Relaxed structures from a DFT study of Ru on C's site in C (Fd-3m)

They can include metastable forms, forms that only their symmetry keeps from distorting, and reference structures, such as a clean host or a free molecule. Many lattices were held, and may come from another functional. Learned potentials proposed many of the starting structures, and made any amorphous part.

A supercell with the defect (215 C and 1 Ru atoms), relaxed in r2SCAN:
216
Lattice="0 0 10.6793 0 -10.6793 0 10.6793 0 0" pbc="T T T"
C 4.161 -6.83 0.289
C 2.068 -4.738 0.288
C 0.441 -10.238 0.444
C 4.007 -10.239 0.442
C 7.572 -10.242 0.444
C 2.227 -8.466 0.446
C 5.819 -8.489 0.442
C 9.341 -8.459 0.444
C 0.434 -6.673 0.446
C 7.569 -6.677 0.442
C 5.796 -4.897 0.446
C 9.34 -4.893 0.442
C 0.411 -3.08 0.442
C 4.003 -3.104 0.446
C 7.568 -3.111 0.444
C 2.223 -1.331 0.442
C 5.789 -1.332 0.444
C 9.337 -1.328 0.444
C 3.115 -9.351 1.335
C 6.691 -9.361 1.332
C 10.218 -9.361 1.337
C 4.939 -7.608 1.317
C 8.455 -7.567 1.335
Ru 3.114 -5.783 1.336
C 6.681 -5.785 1.335
C 10.228 -5.785 1.335
C 1.291 -3.961 1.317
C 8.454 -4.002 1.335
C 3.115 -2.219 1.335
C 6.691 -2.208 1.337
C 10.217 -2.208 1.332
C 1.332 -0.445 1.335
C 4.897 -0.445 1.335
C 8.454 -0.445 1.335
C 1.292 -7.608 1.352
C 4.938 -3.961 1.352
C 2.223 -10.239 2.227
C 5.789 -10.238 2.225
C 9.337 -10.242 2.225
C 0.411 -8.489 2.228
C 4.004 -8.466 2.223
C 7.568 -8.459 2.225
C 5.796 -6.673 2.223
C 9.34 -6.677 2.227
C 0.434 -4.896 2.223
C 7.569 -4.893 2.227
C 2.227 -3.103 2.223
C 5.819 -3.081 2.228
C 9.341 -3.111 2.225
C 0.441 -1.332 2.225
C 4.007 -1.331 2.227
C 7.572 -1.328 2.225
C 2.068 -6.831 2.381
C 4.162 -4.738 2.382
C 1.327 -9.359 3.123
C 4.895 -9.348 3.115
C 8.452 -9.348 3.117
C 6.678 -7.565 3.115
C 10.219 -7.572 3.123
C 8.454 -5.785 3.117
C 6.69 -3.997 3.123
C 10.231 -4.004 3.115
C 1.334 -2.222 3.116
C 4.902 -2.21 3.123
C 8.457 -2.222 3.117
C 3.115 -0.445 3.117
C 6.678 -0.443 3.117
C 10.231 -0.447 3.117
C 3.098 -7.608 3.158
C 1.291 -5.802 3.159
C 4.938 -5.768 3.158
C 3.132 -3.961 3.159
C 0.441 -10.241 4.009
C 4.006 -10.238 4.009
C 7.564 -10.234 4.006
C 2.222 -8.489 4.039
C 5.784 -8.454 4.004
C 9.338 -8.459 4.009
C 0.411 -6.677 4.039
C 4.003 -6.673 4.016
C 7.568 -6.675 4.009
C 2.227 -4.896 4.016
C 5.819 -4.892 4.039
C 9.341 -4.894 4.009
C 0.446 -3.116 4.004
C 4.008 -3.081 4.039
C 7.571 -3.11 4.009
C 2.225 -1.332 4.009
C 5.789 -1.328 4.009
C 9.345 -1.335 4.006
C 3.112 -9.361 4.911
C 6.675 -9.344 4.895
C 10.232 -9.347 4.897
C 1.327 -7.572 4.91
C 4.895 -7.565 4.898
C 8.452 -7.567 4.898
C 3.115 -5.785 4.901
C 6.691 -5.782 4.911
C 10.217 -5.787 4.912
C 1.334 -4.004 4.898
C 4.902 -3.997 4.91
C 8.457 -4.002 4.898
C 3.117 -2.208 4.912
C 6.677 -2.222 4.897
C 10.234 -2.225 4.895
C 1.333 -0.447 4.898
C 4.897 -0.443 4.898
C 8.454 -0.445 4.896
C 2.224 -10.242 5.792
C 5.786 -10.234 5.784
C 9.343 -10.236 5.786
C 0.441 -8.459 5.791
C 4.005 -8.459 5.788
C 7.564 -8.456 5.784
C 2.223 -6.677 5.789
C 5.789 -6.675 5.788
C 9.337 -6.675 5.792
C 0.441 -4.894 5.788
C 4.007 -4.893 5.789
C 7.572 -4.894 5.792
C 2.225 -3.111 5.788
C 5.789 -3.11 5.791
C 9.345 -3.114 5.784
C 0.444 -1.335 5.784
C 4.005 -1.328 5.792
C 7.566 -1.334 5.786
C 1.333 -9.348 6.677
C 4.897 -9.348 6.673
C 8.454 -9.346 6.675
C 3.115 -7.567 6.675
C 6.678 -7.567 6.673
C 10.231 -7.567 6.677
C 1.332 -5.785 6.675
C 4.897 -5.785 6.675
C 8.454 -5.785 6.675
C 3.115 -4.002 6.675
C 6.678 -4.002 6.677
C 10.231 -4.002 6.673
C 1.333 -2.222 6.673
C 4.897 -2.222 6.677
C 8.454 -2.224 6.675
C 3.115 -0.445 6.675
C 6.676 -0.445 6.675
C 10.233 -0.445 6.675
C 0.444 -10.234 7.565
C 4.005 -10.242 7.557
C 7.566 -10.236 7.563
C 2.225 -8.459 7.561
C 5.789 -8.459 7.558
C 9.345 -8.456 7.565
C 0.441 -6.675 7.561
C 4.007 -6.677 7.56
C 7.572 -6.675 7.557
C 2.223 -4.893 7.56
C 5.789 -4.894 7.561
C 9.337 -4.894 7.557
C 0.441 -3.11 7.558
C 4.005 -3.111 7.561
C 7.564 -3.114 7.565
C 2.224 -1.328 7.557
C 5.786 -1.335 7.565
C 9.343 -1.334 7.563
C 3.118 -9.361 8.438
C 4.903 -7.573 8.44
C 3.115 -5.785 8.448
C 6.691 -5.787 8.438
C 10.218 -5.782 8.438
C 1.327 -3.997 8.439
C 3.112 -2.208 8.438
C 6.677 -9.347 8.452
C 10.234 -9.344 8.455
C 1.334 -7.565 8.451
C 8.456 -7.567 8.451
C 4.895 -4.004 8.451
C 8.452 -4.002 8.451
C 6.674 -2.225 8.455
C 10.232 -2.222 8.452
C 1.332 -0.443 8.451
C 4.897 -0.447 8.451
C 8.454 -0.445 8.453
C 2.225 -10.238 9.34
C 5.789 -10.241 9.34
C 9.345 -10.234 9.343
C 0.446 -8.454 9.345
C 4.008 -8.489 9.31
C 7.571 -8.459 9.34
C 2.227 -6.673 9.333
C 5.819 -6.678 9.31
C 9.341 -6.675 9.34
C 0.411 -4.892 9.31
C 4.004 -4.897 9.333
C 7.568 -4.895 9.34
C 2.222 -3.081 9.31
C 5.784 -3.116 9.345
C 9.338 -3.11 9.34
C 0.44 -1.328 9.34
C 4.005 -1.332 9.34
C 7.564 -1.335 9.343
C 4.903 -9.359 10.226
C 1.334 -9.348 10.234
C 8.457 -9.348 10.232
C 3.133 -7.608 10.191
C 6.69 -7.572 10.226
C 10.231 -7.565 10.234
C 1.292 -5.768 10.191
C 4.939 -5.803 10.191
C 8.454 -5.785 10.232
C 3.098 -3.961 10.191
C 6.678 -4.004 10.234
C 10.219 -3.997 10.227
C 1.327 -2.21 10.227
C 4.895 -2.222 10.234
C 8.452 -2.222 10.232
C 3.115 -0.445 10.232
C 6.678 -0.447 10.232
C 10.231 -0.443 10.232

A supercell with the defect (511 C and 1 Ru atoms), relaxed in r2SCAN:
512
Lattice="0 0 14.2391 0 -14.2391 0 14.2391 0 0" pbc="T T T"
C 4.162 -6.831 0.288
C 2.068 -4.738 0.288
C 0.443 -13.792 0.444
C 4.005 -13.793 0.444
C 7.567 -13.793 0.445
C 11.122 -13.792 0.445
C 2.224 -12.016 0.444
C 5.787 -12.017 0.444
C 9.347 -12.017 0.445
C 12.902 -12.016 0.445
C 0.44 -10.241 0.445
C 4.007 -10.241 0.443
C 7.576 -10.246 0.444
C 11.123 -10.237 0.445
C 2.226 -8.467 0.446
C 5.821 -8.491 0.441
C 9.347 -8.456 0.444
C 12.898 -8.459 0.445
C 0.432 -6.673 0.446
C 7.571 -6.677 0.443
C 11.123 -6.675 0.444
C 5.798 -4.896 0.446
C 9.346 -4.894 0.444
C 12.897 -4.892 0.443
C 0.409 -3.078 0.442
C 4.004 -3.102 0.446
C 7.571 -3.11 0.445
C 11.122 -3.113 0.444
C 2.222 -1.328 0.443
C 5.789 -1.329 0.445
C 9.346 -1.333 0.445
C 12.892 -1.323 0.444
C 3.115 -12.904 1.335
C 6.676 -12.904 1.335
C 10.234 -12.904 1.335
C 13.792 -12.904 1.335
C 1.333 -11.128 1.335
C 4.897 -11.128 1.335
C 8.46 -11.13 1.334
C 12.008 -11.13 1.335
C 3.115 -9.352 1.335
C 6.694 -9.364 1.332
C 13.775 -9.364 1.337
C 10.234 -9.346 1.335
C 4.94 -7.609 1.317
C 8.458 -7.567 1.335
C 12.011 -7.567 1.335
Ru 3.115 -5.784 1.335
C 6.682 -5.785 1.335
C 10.234 -5.785 1.335
C 13.786 -5.785 1.335
C 1.29 -3.96 1.317
C 8.458 -4.003 1.335
C 12.011 -4.003 1.335
C 3.115 -2.217 1.335
C 6.694 -2.205 1.337
C 10.234 -2.223 1.335
C 13.774 -2.205 1.332
C 1.333 -0.441 1.335
C 4.897 -0.441 1.335
C 8.46 -0.439 1.335
C 12.008 -0.439 1.334
C 1.29 -7.609 1.353
C 4.94 -3.96 1.353
C 2.224 -13.793 2.225
C 5.787 -13.792 2.226
C 9.347 -13.792 2.225
C 12.902 -13.793 2.225
C 0.443 -12.016 2.226
C 4.005 -12.016 2.225
C 7.567 -12.016 2.225
C 11.122 -12.017 2.225
C 2.223 -10.241 2.227
C 5.789 -10.241 2.225
C 9.346 -10.237 2.225
C 12.893 -10.246 2.226
C 0.409 -8.491 2.228
C 4.004 -8.467 2.224
C 7.571 -8.459 2.225
C 11.122 -8.456 2.226
C 5.798 -6.673 2.224
C 9.346 -6.675 2.225
C 12.897 -6.677 2.227
C 0.432 -4.896 2.224
C 7.572 -4.892 2.227
C 11.123 -4.894 2.225
C 2.226 -3.102 2.224
C 5.821 -3.078 2.228
C 9.347 -3.113 2.226
C 12.898 -3.11 2.225
C 0.44 -1.329 2.225
C 4.007 -1.328 2.227
C 7.576 -1.323 2.226
C 11.123 -1.333 2.225
C 2.068 -6.831 2.382
C 4.162 -4.737 2.382
C 1.334 -12.905 3.116
C 4.896 -12.904 3.116
C 8.456 -12.904 3.116
C 12.013 -12.905 3.116
C 3.115 -11.128 3.117
C 6.676 -11.127 3.116
C 10.234 -11.126 3.116
C 13.789 -11.131 3.117
C 1.326 -9.362 3.123
C 4.896 -9.349 3.116
C 8.457 -9.346 3.116
C 12.008 -9.35 3.117
C 6.68 -7.565 3.116
C 10.234 -7.566 3.116
C 13.777 -7.573 3.123
C 8.458 -5.784 3.117
C 12.011 -5.785 3.117
C 6.692 -3.996 3.123
C 10.235 -4.004 3.116
C 13.789 -4.004 3.116
C 1.334 -2.22 3.116
C 4.903 -2.207 3.123
C 8.461 -2.22 3.117
C 12.012 -2.223 3.116
C 3.115 -0.441 3.117
C 6.68 -0.439 3.117
C 10.235 -0.443 3.116
C 13.792 -0.442 3.116
C 3.097 -7.609 3.16
C 1.29 -5.803 3.16
C 4.94 -5.767 3.16
C 3.133 -3.96 3.16
C 0.444 -13.793 4.006
C 4.006 -13.792 4.007
C 7.567 -13.791 4.006
C 11.124 -13.794 4.005
C 2.224 -12.016 4.007
C 5.786 -12.015 4.006
C 9.344 -12.014 4.005
C 12.902 -12.017 4.006
C 0.44 -10.244 4.01
C 4.005 -10.241 4.009
C 7.565 -10.235 4.005
C 11.122 -10.237 4.006
C 2.221 -8.491 4.041
C 5.785 -8.454 4.005
C 9.346 -8.456 4.006
C 12.895 -8.46 4.01
C 0.409 -6.678 4.041
C 4.004 -6.673 4.018
C 7.571 -6.675 4.009
C 11.122 -6.675 4.007
C 2.226 -4.896 4.018
C 5.821 -4.891 4.041
C 9.347 -4.894 4.007
C 12.898 -4.895 4.009
C 0.445 -3.115 4.005
C 4.008 -3.078 4.041
C 7.574 -3.11 4.01
C 11.123 -3.113 4.006
C 2.225 -1.329 4.009
C 5.79 -1.325 4.01
C 9.347 -1.333 4.006
C 12.904 -1.334 4.005
C 3.115 -12.904 4.896
C 6.676 -12.903 4.896
C 10.234 -12.904 4.895
C 13.793 -12.905 4.896
C 1.333 -11.13 4.9
C 4.896 -11.127 4.896
C 8.455 -11.124 4.895
C 12.013 -11.126 4.896
C 3.112 -9.364 4.914
C 6.675 -9.345 4.895
C 10.233 -9.346 4.896
C 13.79 -9.348 4.898
C 1.326 -7.573 4.912
C 4.896 -7.565 4.9
C 8.457 -7.566 4.896
C 12.008 -7.567 4.9
C 3.115 -5.785 4.903
C 6.694 -5.782 4.914
C 10.234 -5.785 4.896
C 13.774 -5.787 4.914
C 1.334 -4.004 4.9
C 4.903 -3.996 4.912
C 8.461 -4.003 4.9
C 12.012 -4.004 4.896
C 3.117 -2.205 4.914
C 6.678 -2.221 4.898
C 10.235 -2.223 4.896
C 13.794 -2.225 4.895
C 1.334 -0.442 4.896
C 4.897 -0.439 4.9
C 8.456 -0.444 4.896
C 12.014 -0.445 4.895
C 2.224 -13.793 5.787
C 5.786 -13.791 5.787
C 9.345 -13.794 5.785
C 12.904 -13.795 5.785
C 0.443 -12.017 5.787
C 4.005 -12.016 5.787
C 7.565 -12.014 5.785
C 11.124 -12.015 5.785
C 2.224 -10.246 5.796
C 5.785 -10.235 5.785
C 9.344 -10.235 5.785
C 12.902 -10.236 5.786
C 0.44 -8.46 5.794
C 4.005 -8.459 5.791
C 7.565 -8.455 5.785
C 11.122 -8.456 5.787
C 2.222 -6.677 5.791
C 5.789 -6.675 5.791
C 9.346 -6.675 5.787
C 12.893 -6.675 5.796
C 0.44 -4.895 5.791
C 4.007 -4.892 5.792
C 7.576 -4.894 5.796
C 11.123 -4.894 5.787
C 2.225 -3.11 5.791
C 5.79 -3.11 5.794
C 9.347 -3.113 5.787
C 12.904 -3.114 5.785
C 0.445 -1.334 5.785
C 4.005 -1.323 5.796
C 7.566 -1.333 5.787
C 11.125 -1.334 5.785
C 1.334 -12.905 6.676
C 4.896 -12.904 6.676
C 8.455 -12.904 6.675
C 12.014 -12.904 6.675
C 3.114 -11.13 6.68
C 6.675 -11.124 6.675
C 10.234 -11.125 6.675
C 13.793 -11.126 6.676
C 1.333 -9.349 6.681
C 4.896 -9.346 6.677
C 8.455 -9.345 6.675
C 12.013 -9.346 6.676
C 3.115 -7.567 6.678
C 6.676 -7.566 6.677
C 10.234 -7.565 6.676
C 13.789 -7.567 6.681
C 1.333 -5.785 6.678
C 4.897 -5.784 6.678
C 8.46 -5.784 6.68
C 12.008 -5.785 6.68
C 3.115 -4.003 6.678
C 6.68 -4.003 6.681
C 10.235 -4.004 6.676
C 13.792 -4.004 6.677
C 1.334 -2.223 6.677
C 4.897 -2.22 6.681
C 8.456 -2.224 6.676
C 12.014 -2.224 6.675
C 3.115 -0.439 6.68
C 6.676 -0.444 6.676
C 10.235 -0.445 6.675
C 13.793 -0.445 6.675
C 0.444 -13.794 7.565
C 4.005 -13.792 7.567
C 7.565 -13.794 7.565
C 11.124 -13.794 7.565
C 2.225 -12.017 7.567
C 5.785 -12.014 7.565
C 9.345 -12.014 7.565
C 12.904 -12.015 7.565
C 0.444 -10.237 7.567
C 4.005 -10.237 7.566
C 7.565 -10.235 7.564
C 11.124 -10.235 7.565
C 2.224 -8.456 7.567
C 5.786 -8.456 7.566
C 9.344 -8.455 7.565
C 12.902 -8.456 7.567
C 0.443 -6.675 7.567
C 4.005 -6.675 7.566
C 7.567 -6.675 7.566
C 11.122 -6.675 7.567
C 2.224 -4.894 7.566
C 5.787 -4.894 7.567
C 9.347 -4.895 7.567
C 12.902 -4.894 7.566
C 0.444 -3.113 7.566
C 4.006 -3.113 7.567
C 7.567 -3.113 7.567
C 11.124 -3.114 7.565
C 2.224 -1.333 7.566
C 5.786 -1.333 7.567
C 9.345 -1.334 7.565
C 12.904 -1.334 7.564
C 3.115 -12.904 8.454
C 6.675 -12.904 8.454
C 10.234 -12.904 8.454
C 13.794 -12.904 8.454
C 1.334 -11.126 8.455
C 4.896 -11.126 8.454
C 8.455 -11.125 8.454
C 12.014 -11.125 8.455
C 3.115 -9.346 8.454
C 6.676 -9.346 8.454
C 10.234 -9.345 8.454
C 13.793 -9.346 8.455
C 1.334 -7.566 8.455
C 4.896 -7.566 8.454
C 8.456 -7.565 8.454
C 12.013 -7.565 8.455
C 3.115 -5.785 8.454
C 6.676 -5.785 8.454
C 10.234 -5.785 8.454
C 13.792 -5.785 8.454
C 1.334 -4.004 8.454
C 4.896 -4.004 8.455
C 8.456 -4.004 8.455
C 12.013 -4.004 8.454
C 3.115 -2.223 8.454
C 6.676 -2.223 8.455
C 10.234 -2.224 8.454
C 13.793 -2.223 8.454
C 1.334 -0.443 8.454
C 4.896 -0.443 8.455
C 8.455 -0.445 8.455
C 12.014 -0.445 8.454
C 2.225 -13.792 9.342
C 5.785 -13.794 9.344
C 9.345 -13.794 9.344
C 12.904 -13.794 9.344
C 0.444 -12.014 9.344
C 4.005 -12.017 9.342
C 7.565 -12.015 9.344
C 11.124 -12.014 9.344
C 2.225 -10.237 9.343
C 5.786 -10.237 9.342
C 9.345 -10.235 9.344
C 12.904 -10.235 9.345
C 0.444 -8.456 9.343
C 4.006 -8.456 9.342
C 7.567 -8.456 9.342
C 11.124 -8.455 9.344
C 2.224 -6.675 9.343
C 5.787 -6.675 9.342
C 9.347 -6.675 9.342
C 12.902 -6.675 9.343
C 0.443 -4.894 9.342
C 4.005 -4.894 9.343
C 7.567 -4.894 9.343
C 11.122 -4.895 9.342
C 2.224 -3.113 9.342
C 5.786 -3.113 9.343
C 9.344 -3.114 9.344
C 12.902 -3.113 9.342
C 0.443 -1.333 9.342
C 4.005 -1.333 9.343
C 7.565 -1.334 9.345
C 11.124 -1.334 9.344
C 1.334 -12.904 10.233
C 4.896 -12.905 10.233
C 8.455 -12.904 10.234
C 12.014 -12.904 10.234
C 3.115 -11.13 10.228
C 6.676 -11.126 10.233
C 10.235 -11.125 10.234
C 13.793 -11.124 10.234
C 1.334 -9.346 10.232
C 4.897 -9.35 10.228
C 8.456 -9.346 10.233
C 12.014 -9.345 10.234
C 3.115 -7.567 10.231
C 6.68 -7.567 10.228
C 10.235 -7.565 10.233
C 13.792 -7.566 10.232
C 1.333 -5.784 10.231
C 4.897 -5.785 10.231
C 8.46 -5.785 10.228
C 12.008 -5.784 10.228
C 3.115 -4.003 10.231
C 6.676 -4.004 10.232
C 10.234 -4.004 10.233
C 13.789 -4.003 10.228
C 1.333 -2.22 10.228
C 4.896 -2.223 10.232
C 8.455 -2.224 10.234
C 12.013 -2.224 10.233
C 3.114 -0.439 10.228
C 6.675 -0.445 10.234
C 10.234 -0.445 10.234
C 13.793 -0.444 10.233
C 0.444 -13.791 11.122
C 4.005 -13.793 11.122
C 7.565 -13.795 11.124
C 11.124 -13.794 11.124
C 2.225 -12.016 11.122
C 5.786 -12.017 11.122
C 9.345 -12.015 11.124
C 12.904 -12.014 11.124
C 0.445 -10.235 11.124
C 4.006 -10.246 11.113
C 7.566 -10.236 11.122
C 11.125 -10.235 11.124
C 2.225 -8.459 11.118
C 5.79 -8.46 11.115
C 9.347 -8.456 11.122
C 12.904 -8.455 11.124
C 0.44 -6.675 11.118
C 4.007 -6.677 11.117
C 7.576 -6.675 11.113
C 11.123 -6.675 11.122
C 2.223 -4.892 11.117
C 5.789 -4.895 11.118
C 9.346 -4.894 11.122
C 12.893 -4.894 11.113
C 0.44 -3.11 11.115
C 4.005 -3.11 11.118
C 7.565 -3.114 11.124
C 11.122 -3.113 11.122
C 2.224 -1.323 11.113
C 5.785 -1.334 11.124
C 9.344 -1.334 11.124
C 12.902 -1.333 11.122
C 3.115 -12.904 12.012
C 6.676 -12.905 12.013
C 10.234 -12.904 12.014
C 13.793 -12.903 12.013
C 1.334 -11.127 12.013
C 4.897 -11.131 12.009
C 8.456 -11.126 12.013
C 12.014 -11.124 12.014
C 3.117 -9.364 11.995
C 6.678 -9.348 12.01
C 10.235 -9.346 12.013
C 13.794 -9.345 12.014
C 1.334 -7.565 12.009
C 4.903 -7.573 11.997
C 8.461 -7.567 12.009
C 12.012 -7.566 12.013
C 3.115 -5.785 12.006
C 6.694 -5.787 11.995
C 10.234 -5.785 12.012
C 13.775 -5.782 11.995
C 1.326 -3.996 11.997
C 4.896 -4.004 12.009
C 8.457 -4.004 12.012
C 12.008 -4.003 12.009
C 3.112 -2.205 11.995
C 6.675 -2.225 12.014
C 10.233 -2.223 12.013
C 13.79 -2.221 12.01
C 1.333 -0.439 12.009
C 4.896 -0.442 12.012
C 8.455 -0.445 12.014
C 12.013 -0.444 12.013
C 2.224 -13.792 12.902
C 5.786 -13.793 12.903
C 9.344 -13.794 12.904
C 12.902 -13.791 12.903
C 0.444 -12.015 12.903
C 4.006 -12.017 12.902
C 7.567 -12.017 12.903
C 11.124 -12.014 12.904
C 2.225 -10.241 12.9
C 5.79 -10.244 12.899
C 9.347 -10.237 12.903
C 12.904 -10.235 12.904
C 0.445 -8.454 12.904
C 4.008 -8.491 12.868
C 7.574 -8.46 12.899
C 11.123 -8.456 12.903
C 2.226 -6.673 12.891
C 5.821 -6.678 12.868
C 9.347 -6.675 12.902
C 12.898 -6.675 12.9
C 0.409 -4.891 12.868
C 4.004 -4.896 12.891
C 7.571 -4.895 12.899
C 11.122 -4.894 12.902
C 2.221 -3.078 12.868
C 5.785 -3.115 12.904
C 9.346 -3.113 12.903
C 12.895 -3.11 12.899
C 0.44 -1.325 12.899
C 4.005 -1.329 12.9
C 7.565 -1.334 12.904
C 11.122 -1.333 12.903
C 3.133 -7.609 13.749
C 1.29 -5.767 13.75
C 4.94 -5.803 13.749
C 3.097 -3.96 13.75
C 1.334 -12.904 13.793
C 4.896 -12.905 13.793
C 8.456 -12.905 13.793
C 12.013 -12.904 13.793
C 3.115 -11.128 13.792
C 6.68 -11.13 13.792
C 10.235 -11.126 13.793
C 13.792 -11.127 13.793
C 4.903 -9.362 13.785
C 1.334 -9.349 13.793
C 8.461 -9.349 13.792
C 12.012 -9.346 13.793
C 6.692 -7.573 13.785
C 10.235 -7.566 13.793
C 13.789 -7.565 13.793
C 8.458 -5.785 13.792
C 12.011 -5.784 13.792
C 6.68 -4.004 13.793
C 10.234 -4.004 13.793
C 13.777 -3.996 13.786
C 1.326 -2.207 13.785
C 4.896 -2.22 13.793
C 8.457 -2.223 13.793
C 12.008 -2.22 13.792
C 3.115 -0.441 13.792
C 6.676 -0.442 13.793
C 10.234 -0.443 13.793
C 13.789 -0.439 13.792
